Relaxed structures from a DFT study of Ti on Si's site in SiC (P63mc)

They can include metastable forms and reference structures, such as a clean host or a free molecule. Learned potentials proposed many of the starting structures, and made any amorphous part.

A periodic cell (C200Si199Ti), relaxed in r2SCAN:
400
Lattice="15.3893 0 0 -7.6947 13.3275 0 0 0 20.1545" pbc="T T T"
Si 3.077 0 0.007
Si 10.772 2.666 -0.002
Si -3.079 5.331 -0.002
Si -0.002 5.332 -0.002
Si 3.077 5.332 0
Si 9.233 5.331 -0.002
Si 1.538 7.997 0
Si 4.616 7.997 0
Si 0 10.662 0
Si 3.077 10.662 0
Si 6.155 10.662 0
C 3.077 0 1.917
C 6.163 0.003 1.88
C 9.235 0.002 1.887
C 12.309 0.002 1.887
C 15.381 0.003 1.88
C -1.541 2.667 1.887
C 1.532 2.672 1.88
C 4.623 2.672 1.88
C 7.696 2.667 1.887
C 10.772 2.667 1.888
C -3.079 5.331 1.888
C -0.003 5.333 1.887
C 3.077 5.332 1.89
C 6.157 5.333 1.887
C 9.234 5.331 1.888
C -4.617 7.995 1.887
C -1.539 7.995 1.887
C 1.538 7.997 1.889
C 4.616 7.997 1.889
C 7.694 7.995 1.887
C -3.077 10.654 1.88
C 0 10.662 1.89
C 3.077 10.663 1.889
C 6.155 10.662 1.89
C 9.232 10.654 1.88
Si -0.003 1.779 2.516
Si 3.077 1.806 2.507
Si 6.157 1.779 2.515
Si 9.234 1.778 2.519
Si 12.31 1.778 2.519
Si -1.54 4.444 2.519
Si 1.535 4.447 2.519
Si 4.62 4.447 2.519
Si 7.695 4.444 2.519
Si 10.772 4.443 2.519
Si -3.078 7.107 2.519
Si -0.001 7.108 2.519
Si 3.077 7.109 2.52
Si 6.156 7.108 2.519
Si 9.233 7.107 2.519
Si -4.617 9.772 2.516
Si -1.537 9.769 2.519
Si 1.539 9.773 2.52
Si 4.616 9.774 2.52
Si 7.692 9.769 2.519
Si -6.181 12.425 2.506
Si -3.054 12.425 2.507
Si 0.005 12.44 2.519
Si 3.077 12.44 2.519
Si 6.15 12.44 2.519
C -0.003 1.779 4.413
C 6.158 1.779 4.413
C 9.235 1.778 4.415
C 12.309 1.778 4.415
C 3.077 1.908 4.373
C -1.541 4.444 4.415
C 7.696 4.444 4.415
C 10.772 4.443 4.415
C 1.527 4.463 4.415
C 4.628 4.463 4.415
C -3.078 7.106 4.415
C 0 7.109 4.414
C 3.077 7.111 4.415
C 6.155 7.109 4.414
C 9.233 7.106 4.415
C -4.617 9.771 4.413
C -1.528 9.754 4.415
C 1.54 9.773 4.415
C 4.614 9.773 4.415
C 7.683 9.754 4.415
C -6.269 12.374 4.373
C -2.966 12.374 4.373
C 0.022 12.439 4.415
C 3.077 12.439 4.414
C 6.133 12.44 4.415
Ti 3.077 0.001 4.977
Si 6.182 -0.001 5.039
Si 9.242 0.002 5.04
Si 12.302 0.002 5.04
Si 15.362 -0.001 5.039
Si 1.526 2.69 5.039
Si 4.628 2.69 5.039
Si 7.698 2.668 5.038
Si 10.772 2.667 5.039
Si 13.846 2.668 5.038
Si -0.006 5.339 5.04
Si 3.077 5.336 5.038
Si 6.161 5.339 5.04
Si 9.234 5.331 5.039
Si 12.31 5.331 5.039
Si -1.536 7.988 5.04
Si 1.538 7.997 5.038
Si 4.616 7.997 5.038
Si 7.691 7.988 5.04
Si 10.772 7.993 5.038
Si -3.064 10.64 5.039
Si 9.219 10.64 5.039
Si 0.003 10.66 5.038
Si 3.077 10.662 5.038
Si 6.151 10.66 5.038
C 6.159 0.001 6.929
C 9.235 0.002 6.929
C 12.309 0.002 6.929
C 15.385 0.001 6.929
C -1.54 2.667 6.928
C 1.536 2.669 6.929
C 4.619 2.669 6.929
C 7.695 2.666 6.929
C 10.772 2.666 6.929
C -3.079 5.331 6.928
C -0.003 5.333 6.929
C 3.077 5.332 6.928
C 6.157 5.333 6.93
C 9.233 5.331 6.929
C -4.617 7.996 6.928
C -1.539 7.994 6.929
C 1.538 7.997 6.928
C 4.616 7.997 6.928
C 7.694 7.994 6.93
C -3.077 10.658 6.929
C 0 10.662 6.927
C 3.077 10.662 6.928
C 6.155 10.662 6.928
C 9.231 10.659 6.929
C 3.077 0 7.004
Si 1.533 0.892 7.566
Si 4.622 0.892 7.566
Si 7.697 0.89 7.56
Si 10.772 0.89 7.561
Si 13.847 0.89 7.56
Si -0.003 3.557 7.56
Si 3.077 3.555 7.559
Si 6.157 3.557 7.56
Si 9.234 3.555 7.559
Si 12.31 3.555 7.559
Si -1.54 6.219 7.561
Si 1.538 6.22 7.558
Si 4.617 6.22 7.558
Si 7.695 6.219 7.561
Si 10.772 6.219 7.559
Si -3.077 8.882 7.56
Si -0.001 8.885 7.558
Si 3.077 8.885 7.558
Si 6.155 8.885 7.558
Si 9.232 8.882 7.56
Si -4.617 11.544 7.566
Si -1.539 11.55 7.559
Si 1.539 11.551 7.558
Si 4.616 11.551 7.558
Si 7.693 11.55 7.559
C 1.531 0.893 9.463
C 4.623 0.893 9.463
C 7.696 0.889 9.456
C 10.772 0.889 9.456
C 13.848 0.89 9.456
C -0.002 3.556 9.456
C 3.077 3.554 9.455
C 6.157 3.556 9.456
C 9.233 3.555 9.455
C 12.311 3.555 9.455
C -1.54 6.22 9.456
C 1.538 6.22 9.454
C 4.616 6.22 9.454
C 7.695 6.22 9.456
C 10.772 6.22 9.455
C -3.078 8.884 9.456
C -0.001 8.885 9.454
C 3.077 8.885 9.454
C 6.155 8.885 9.454
C 9.233 8.884 9.456
C -4.617 11.543 9.463
C -1.54 11.551 9.455
C 1.538 11.551 9.454
C 4.616 11.551 9.454
C 7.695 11.551 9.455
Si 3.077 0 10.073
Si 6.158 0.001 10.08
Si 9.234 0 10.078
Si 12.31 0 10.078
Si 15.386 0.001 10.081
Si -1.54 2.666 10.078
Si 1.537 2.668 10.08
Si 4.618 2.668 10.08
Si 7.695 2.666 10.078
Si 10.772 2.666 10.078
Si -3.079 5.331 10.078
Si -0.001 5.332 10.078
Si 3.077 5.331 10.077
Si 6.156 5.332 10.078
Si 9.233 5.331 10.078
Si -4.617 7.996 10.078
Si -1.539 7.996 10.078
Si 1.538 7.997 10.077
Si 4.616 7.997 10.077
Si 7.694 7.996 10.078
Si -3.078 10.66 10.08
Si -0.001 10.662 10.077
Si 3.077 10.662 10.077
Si 6.155 10.662 10.077
Si 9.232 10.66 10.081
C 3.077 0 11.965
C 6.156 0 11.969
C 9.233 0 11.967
C 12.311 0 11.967
C 15.388 0 11.969
C -1.54 2.666 11.967
C 1.538 2.667 11.969
C 4.616 2.667 11.969
C 7.694 2.666 11.967
C 10.772 2.666 11.967
C -3.078 5.331 11.967
C 0 5.332 11.967
C 3.077 5.332 11.967
C 6.155 5.332 11.967
C 9.233 5.331 11.967
C -4.617 7.997 11.967
C -1.539 7.997 11.967
C 1.538 7.997 11.966
C 4.616 7.997 11.966
C 7.694 7.997 11.967
C -3.077 10.662 11.969
C 0 10.662 11.967
C 3.077 10.662 11.966
C 6.155 10.662 11.967
C 9.232 10.662 11.969
Si -0.001 1.777 12.598
Si 3.077 1.777 12.597
Si 6.155 1.777 12.598
Si 9.233 1.777 12.597
Si 12.311 1.777 12.597
Si -1.539 4.443 12.597
Si 1.538 4.444 12.598
Si 4.616 4.444 12.598
Si 7.694 4.443 12.597
Si 10.772 4.443 12.597
Si -3.078 7.108 12.597
Si 0 7.109 12.597
Si 3.077 7.109 12.597
Si 6.155 7.109 12.597
Si 9.233 7.108 12.597
Si -4.617 9.774 12.598
Si -1.539 9.774 12.598
Si 1.539 9.774 12.597
Si 4.616 9.774 12.597
Si 7.694 9.774 12.598
Si -6.156 12.439 12.597
Si -3.079 12.439 12.597
Si 0 12.439 12.598
Si 3.077 12.439 12.597
Si 6.155 12.439 12.598
C -0.001 1.777 14.493
C 3.077 1.777 14.493
C 6.155 1.777 14.493
C 9.233 1.777 14.492
C 12.311 1.777 14.492
C -1.539 4.443 14.492
C 1.538 4.443 14.493
C 4.616 4.443 14.494
C 7.694 4.443 14.492
C 10.772 4.443 14.492
C -3.078 7.109 14.492
C 0 7.109 14.492
C 3.077 7.109 14.493
C 6.155 7.109 14.492
C 9.233 7.108 14.492
C -4.617 9.774 14.493
C -1.539 9.774 14.493
C 1.539 9.774 14.493
C 4.616 9.774 14.493
C 7.694 9.774 14.493
C -6.156 12.439 14.493
C -3.079 12.439 14.493
C 0 12.439 14.494
C 3.077 12.439 14.492
C 6.155 12.439 14.494
Si 0 0 15.116
Si 3.077 0 15.116
Si 6.155 0 15.116
Si 9.233 0 15.115
Si 12.311 0 15.115
Si -1.54 2.666 15.115
Si 1.538 2.666 15.116
Si 4.616 2.666 15.116
Si 7.694 2.666 15.115
Si 10.772 2.666 15.115
Si -3.078 5.332 15.115
Si 0 5.332 15.115
Si 3.077 5.332 15.116
Si 6.155 5.332 15.115
Si 9.233 5.332 15.115
Si -4.617 7.997 15.115
Si -1.539 7.997 15.115
Si 1.538 7.997 15.116
Si 4.616 7.997 15.115
Si 7.694 7.997 15.115
Si -6.156 10.662 15.116
Si -3.079 10.662 15.116
Si 0 10.662 15.116
Si 3.077 10.662 15.116
Si 6.155 10.662 15.116
C 0 0.001 17.005
C 3.077 0 17.005
C 6.155 0.001 17.005
C 9.233 0 17.004
C 12.311 0 17.004
C -1.54 2.666 17.003
C 1.538 2.666 17.005
C 4.616 2.666 17.005
C 7.695 2.666 17.003
C 10.772 2.666 17.004
C -3.078 5.331 17.004
C -0.001 5.332 17.004
C 3.077 5.332 17.005
C 6.155 5.332 17.004
C 9.233 5.331 17.004
C -4.617 7.996 17.003
C -1.539 7.997 17.004
C 1.538 7.997 17.005
C 4.616 7.997 17.005
C 7.694 7.997 17.004
C -6.156 10.662 17.005
C -3.079 10.662 17.005
C 0 10.662 17.005
C 3.077 10.662 17.005
C 6.155 10.662 17.005
Si 1.539 0.888 17.636
Si 4.615 0.888 17.636
Si 7.695 0.89 17.633
Si 10.772 0.889 17.634
Si 13.849 0.89 17.633
Si -0.002 3.555 17.633
Si 3.077 3.555 17.634
Si 6.156 3.555 17.633
Si 9.233 3.555 17.634
Si 12.311 3.555 17.634
Si -1.54 6.22 17.634
Si 1.538 6.22 17.635
Si 4.616 6.22 17.635
Si 7.694 6.22 17.634
Si 10.772 6.22 17.634
Si -3.079 8.884 17.633
Si -0.001 8.885 17.635
Si 3.077 8.885 17.635
Si 6.155 8.885 17.635
Si 9.233 8.884 17.633
Si -4.617 11.552 17.636
Si -1.539 11.551 17.634
Si 1.538 11.551 17.635
Si 4.616 11.551 17.635
Si 7.694 11.55 17.634
C 1.539 0.889 19.534
C 4.616 0.889 19.534
C 7.696 0.89 19.527
C 10.772 0.89 19.529
C 13.848 0.89 19.527
C -0.003 3.556 19.527
C 3.077 3.555 19.529
C 6.157 3.556 19.527
C 9.234 3.555 19.53
C 12.31 3.555 19.53
C -1.54 6.22 19.529
C 1.538 6.22 19.531
C 4.616 6.22 19.531
C 7.695 6.22 19.529
C 10.772 6.219 19.53
C -3.078 8.883 19.527
C -0.001 8.885 19.531
C 3.077 8.885 19.531
C 6.155 8.885 19.531
C 9.233 8.883 19.527
C -4.617 11.552 19.534
C -1.539 11.551 19.529
C 1.538 11.551 19.531
C 4.616 11.551 19.531
C 7.694 11.551 19.529
Si 6.159 0.001 20.149
Si 15.385 0.002 20.149
Si 1.535 2.669 20.149
Si 4.619 2.669 20.149
Si -3.077 10.658 20.149
Si 9.232 10.658 20.149
Si 9.234 0.001 20.152
Si 12.31 0.001 20.152
Si -1.541 2.667 20.152
Si 7.695 2.667 20.152
Si 6.156 5.332 20.152
Si -4.617 7.995 20.152
Si -1.54 7.996 20.152
Si 7.694 7.996 20.152

A periodic cell (C200Si199Ti, charge -1, net moment 1 μB), relaxed in r2SCAN:
400
Lattice="15.3893 0 0 -7.6947 13.3275 0 0 0 20.1545" pbc="T T T"
Si 0 0 0.001
Si 3.077 0 0.001
Si 6.155 0 0
Si 9.233 0.001 -0.001
Si 12.311 0.001 0
Si -1.54 2.666 0.001
Si 1.539 2.665 0.001
Si 4.616 2.665 0.001
Si 7.695 2.666 0
Si 10.772 2.666 0
Si -3.079 5.331 0
Si -0.001 5.331 0
Si 3.078 5.331 -0.001
Si 6.156 5.331 -0.001
Si 9.233 5.331 0
Si -4.617 7.997 0
Si -1.54 7.996 -0.001
Si 1.539 7.997 -0.001
Si 4.617 7.997 -0.001
Si 7.695 7.996 -0.001
Si -6.156 10.663 0.001
Si -3.078 10.663 0
Si 3.078 10.662 -0.001
Si 6.155 10.662 -0.001
C 0 0 1.89
C 3.078 0 1.89
C 6.155 -0.001 1.889
C 9.234 0 1.887
C 12.311 0 1.888
C -1.54 2.666 1.889
C 1.539 2.665 1.89
C 4.616 2.665 1.89
C 7.695 2.666 1.889
C 10.772 2.666 1.889
C -3.078 5.331 1.889
C 0 5.331 1.888
C 3.078 5.332 1.886
C 6.156 5.331 1.888
C 9.234 5.331 1.889
C -4.617 7.996 1.889
C -1.539 7.996 1.887
C 1.539 7.996 1.887
C 4.617 7.997 1.888
C 7.695 7.996 1.888
C -6.156 10.663 1.89
C -3.077 10.663 1.889
C 0.001 10.661 1.885
C 3.078 10.662 1.887
C 6.155 10.662 1.886
Si -0.001 1.777 2.521
Si 3.078 1.775 2.525
Si 6.156 1.777 2.52
Si 9.233 1.777 2.52
Si 12.311 1.777 2.521
Si -1.539 4.443 2.521
Si 1.539 4.443 2.518
Si 4.617 4.444 2.518
Si 7.695 4.442 2.52
Si 10.773 4.443 2.521
Si -3.078 7.108 2.52
Si 0 7.108 2.519
Si 3.078 7.108 2.519
Si 6.156 7.108 2.519
Si 9.234 7.108 2.52
Si -4.617 9.773 2.52
Si -1.537 9.773 2.517
Si 1.539 9.773 2.519
Si 4.617 9.773 2.519
Si 7.694 9.773 2.518
Si -6.154 12.44 2.525
Si -3.08 12.44 2.524
Si 0.001 12.438 2.517
Si 3.078 12.439 2.519
Si 6.155 12.438 2.518
C -0.001 1.778 4.413
C 3.077 1.775 4.421
C 6.157 1.777 4.412
C 9.234 1.776 4.415
C 12.312 1.777 4.415
C -1.539 4.443 4.415
C 1.539 4.445 4.41
C 4.617 4.445 4.41
C 7.695 4.442 4.415
C 10.773 4.442 4.416
C -3.077 7.108 4.415
C 0.002 7.108 4.412
C 3.079 7.108 4.413
C 6.156 7.108 4.413
C 9.234 7.108 4.415
C -4.616 9.773 4.412
C -1.534 9.771 4.408
C 1.541 9.772 4.413
C 4.617 9.773 4.413
C 7.692 9.772 4.41
C -6.154 12.441 4.421
C -3.079 12.44 4.42
C 0.004 12.436 4.408
C 3.079 12.438 4.412
C 6.154 12.437 4.41
Si 15.385 -0.001 5.037
Si -1.538 2.665 5.042
Si 1.538 2.67 5.037
Si 4.617 2.669 5.036
Si 7.694 2.664 5.041
Si 10.772 2.665 5.04
Si -3.077 5.332 5.04
Si 0.001 5.332 5.039
Si 3.078 5.331 5.039
Si 6.155 5.332 5.038
Si 9.233 5.331 5.04
Si -4.616 7.998 5.041
Si -1.536 7.997 5.038
Si 1.54 7.996 5.038
Si 4.617 7.996 5.039
Si 7.694 7.997 5.038
Si -3.072 10.658 5.035
Si 0.002 10.661 5.037
Si 3.079 10.661 5.038
Si 6.156 10.662 5.039
Si 9.23 10.66 5.036
Si -1.533 13.325 5.035
Si 1.54 13.325 5.038
Si 4.617 13.326 5.039
Si 3.079 0 5.065
C -1.54 2.666 6.93
C 1.536 2.676 6.915
C 4.619 2.677 6.913
C 7.695 2.665 6.929
C 10.773 2.665 6.928
C -3.077 5.331 6.928
C 0 5.334 6.925
C 3.078 5.331 6.927
C 6.156 5.333 6.925
C 9.234 5.331 6.928
C -4.616 7.997 6.929
C -1.534 7.994 6.924
C 1.541 7.996 6.926
C 4.617 7.996 6.927
C 7.693 7.995 6.925
C -3.064 10.651 6.91
C 0.004 10.66 6.925
C 3.08 10.66 6.926
C 6.156 10.662 6.927
C 9.224 10.654 6.913
C -1.523 13.321 6.91
C 1.544 13.325 6.924
C 4.614 13.326 6.925
C 7.684 13.325 6.915
C -4.613 13.325 6.974
Si 1.509 0.906 7.561
Si 4.655 0.907 7.558
Si 7.701 0.884 7.56
Si 10.773 0.886 7.559
Si 13.845 0.886 7.562
Si 3.078 3.549 7.557
Si -0.001 3.559 7.562
Si 6.156 3.558 7.561
Si 9.233 3.553 7.56
Si 12.311 3.554 7.56
Si -1.537 6.22 7.559
Si 1.54 6.219 7.559
Si 4.617 6.219 7.558
Si 7.694 6.22 7.559
Si 10.773 6.22 7.56
Si -3.071 8.882 7.56
Si 0.002 8.884 7.557
Si 3.079 8.884 7.558
Si 6.156 8.885 7.558
Si 9.23 8.883 7.561
Si -4.614 11.508 7.558
Si -1.537 11.549 7.555
Si 1.541 11.549 7.557
Si 4.618 11.55 7.559
Si 7.699 11.553 7.557
C 1.359 0.992 9.4
C 4.779 0.967 9.392
C -4.603 11.371 9.392
C 7.732 0.886 9.453
C 10.772 0.889 9.453
C 13.811 0.889 9.456
C -0.02 3.588 9.456
C 3.078 3.551 9.452
C 6.169 3.579 9.454
C 9.236 3.556 9.454
C 12.307 3.557 9.454
C -1.539 6.22 9.453
C 1.54 6.221 9.454
C 4.617 6.221 9.454
C 7.695 6.22 9.453
C 10.772 6.217 9.454
C -3.057 8.854 9.453
C 0.005 8.882 9.453
C 3.079 8.884 9.454
C 6.154 8.884 9.454
C 9.218 8.861 9.454
C -1.534 11.548 9.451
C 1.544 11.548 9.453
C 4.616 11.549 9.454
C 7.697 11.551 9.452
Ti 3.041 0.022 9.933
Si 6.182 0.01 10.073
Si 9.245 -0.001 10.077
Si 12.298 0 10.079
Si 15.354 0.01 10.078
Si 1.513 2.691 10.078
Si 4.637 2.667 10.073
Si 7.697 2.665 10.073
Si 10.771 2.665 10.076
Si 13.845 2.669 10.075
Si -3.078 5.332 10.076
Si -0.006 5.343 10.079
Si 3.079 5.327 10.076
Si 6.16 5.338 10.078
Si 9.233 5.331 10.075
Si -4.615 7.995 10.073
Si -1.532 7.988 10.077
Si 1.541 7.996 10.077
Si 4.617 7.996 10.077
Si 7.691 7.989 10.078
Si -6.147 10.644 10.073
Si -3.073 10.634 10.073
Si 0.001 10.662 10.074
Si 3.079 10.66 10.077
Si 6.159 10.663 10.076
C 6.158 -0.001 11.967
C 15.381 0 11.971
C -1.541 2.667 11.967
C 1.535 2.673 11.971
C 4.619 2.668 11.967
C 7.694 2.665 11.965
C 10.771 2.665 11.967
C -3.078 5.332 11.967
C -0.001 5.336 11.97
C 3.078 5.332 11.968
C 6.155 5.334 11.969
C 9.233 5.331 11.966
C -4.617 7.997 11.965
C -1.536 7.997 11.969
C 1.54 7.997 11.968
C 4.616 7.997 11.967
C 7.692 7.996 11.969
C -3.076 10.661 11.967
C 0.001 10.662 11.967
C 3.078 10.661 11.968
C 6.155 10.662 11.968
C 9.232 10.659 11.966
C 1.54 13.325 11.969
C 4.612 13.326 11.97
C 3.067 0.006 12.051
Si 0.002 1.776 12.596
Si 3.078 1.766 12.598
Si 6.151 1.774 12.593
Si 9.232 1.776 12.595
Si 12.311 1.776 12.596
Si -1.539 4.443 12.596
Si 1.538 4.442 12.599
Si 4.617 4.439 12.595
Si 7.693 4.442 12.594
Si 10.772 4.443 12.595
Si -3.078 7.11 12.595
Si 0 7.11 12.599
Si 3.078 7.107 12.596
Si 6.156 7.108 12.598
Si 9.234 7.11 12.594
Si -4.617 9.779 12.593
Si -1.542 9.777 12.596
Si 1.538 9.774 12.596
Si 4.618 9.774 12.596
Si 7.698 9.775 12.595
Si -6.146 12.444 12.597
Si -3.097 12.45 12.59
Si -0.004 12.44 12.596
Si 3.076 12.438 12.599
Si 6.155 12.44 12.599
C -0.001 1.778 14.496
C 3.075 1.793 14.507
C 6.153 1.778 14.494
C 9.232 1.777 14.493
C 12.31 1.777 14.494
C -1.54 4.444 14.494
C 1.537 4.447 14.496
C 4.616 4.445 14.494
C 7.694 4.443 14.492
C 10.772 4.443 14.492
C -3.079 7.109 14.493
C -0.001 7.11 14.496
C 3.077 7.109 14.494
C 6.155 7.109 14.495
C 9.233 7.109 14.492
C -4.619 9.776 14.494
C -1.539 9.774 14.494
C 1.538 9.774 14.493
C 4.615 9.773 14.494
C 7.692 9.773 14.494
C -6.171 12.434 14.506
C -3.073 12.437 14.499
C 0 12.439 14.494
C 3.076 12.439 14.496
C 6.15 12.439 14.496
Si 3.074 0.002 15.104
Si 6.152 -0.001 15.115
Si 9.231 0 15.115
Si 12.31 0 15.116
Si -1.538 2.665 15.115
Si 1.539 2.669 15.119
Si 4.613 2.667 15.117
Si 7.691 2.665 15.114
Si 10.771 2.666 15.114
Si -3.079 5.332 15.114
Si -0.001 5.333 15.116
Si 3.077 5.332 15.115
Si 6.154 5.331 15.114
Si 9.232 5.332 15.113
Si -4.618 8 15.114
Si -1.54 7.999 15.115
Si 1.538 7.997 15.115
Si 4.616 7.997 15.115
Si 7.694 7.998 15.114
Si -3.079 10.666 15.115
Si -0.002 10.663 15.115
Si 3.077 10.662 15.115
Si 6.155 10.662 15.115
Si 9.23 10.665 15.117
Si 7.692 13.326 15.118
C 3.076 0.001 17.004
C 6.156 0.001 17.007
C 9.233 0.001 17.006
C 12.31 0.001 17.007
C 15.386 0.002 17.01
C -1.541 2.667 17.007
C 1.535 2.668 17.01
C 4.618 2.667 17.009
C 7.694 2.666 17.005
C 10.771 2.666 17.005
C -3.079 5.332 17.005
C -0.002 5.332 17.007
C 3.077 5.332 17.006
C 6.156 5.331 17.006
C 9.233 5.331 17.005
C -4.618 7.997 17.005
C -1.54 7.997 17.006
C 1.538 7.997 17.006
C 4.616 7.997 17.006
C 7.694 7.997 17.006
C -3.079 10.662 17.007
C -0.001 10.663 17.006
C 3.077 10.662 17.006
C 6.155 10.662 17.006
C 9.233 10.661 17.009
Si 1.538 0.889 17.635
Si 4.615 0.888 17.634
Si 7.693 0.889 17.636
Si 10.771 0.889 17.635
Si 13.849 0.89 17.637
Si -0.002 3.555 17.637
Si 3.077 3.554 17.636
Si 6.155 3.554 17.636
Si 9.232 3.554 17.634
Si 12.31 3.555 17.635
Si -1.54 6.22 17.635
Si 1.538 6.22 17.635
Si 4.616 6.22 17.635
Si 7.694 6.22 17.634
Si 10.772 6.22 17.634
Si -3.079 8.886 17.636
Si -0.001 8.886 17.634
Si 3.077 8.885 17.635
Si 6.156 8.885 17.635
Si 9.233 8.886 17.636
Si -4.618 11.553 17.634
Si -1.541 11.552 17.635
Si 1.538 11.551 17.634
Si 4.616 11.551 17.635
Si 7.695 11.552 17.636
C 1.539 0.889 19.533
C 4.616 0.889 19.532
C 7.694 0.889 19.532
C 10.772 0.889 19.531
C 13.849 0.89 19.533
C -0.001 3.555 19.533
C 3.077 3.554 19.532
C 6.156 3.554 19.533
C 9.233 3.554 19.531
C 12.31 3.555 19.531
C -1.54 6.22 19.531
C 1.538 6.22 19.531
C 4.617 6.22 19.531
C 7.695 6.219 19.531
C 10.772 6.22 19.531
C -3.078 8.885 19.532
C 0 8.885 19.53
C 3.078 8.885 19.531
C 6.156 8.885 19.531
C 9.233 8.885 19.533
C -4.617 11.551 19.532
C -1.539 11.551 19.531
C 1.539 11.551 19.53
C 4.616 11.551 19.531
C 7.694 11.551 19.532
Si 0 10.662 20.152
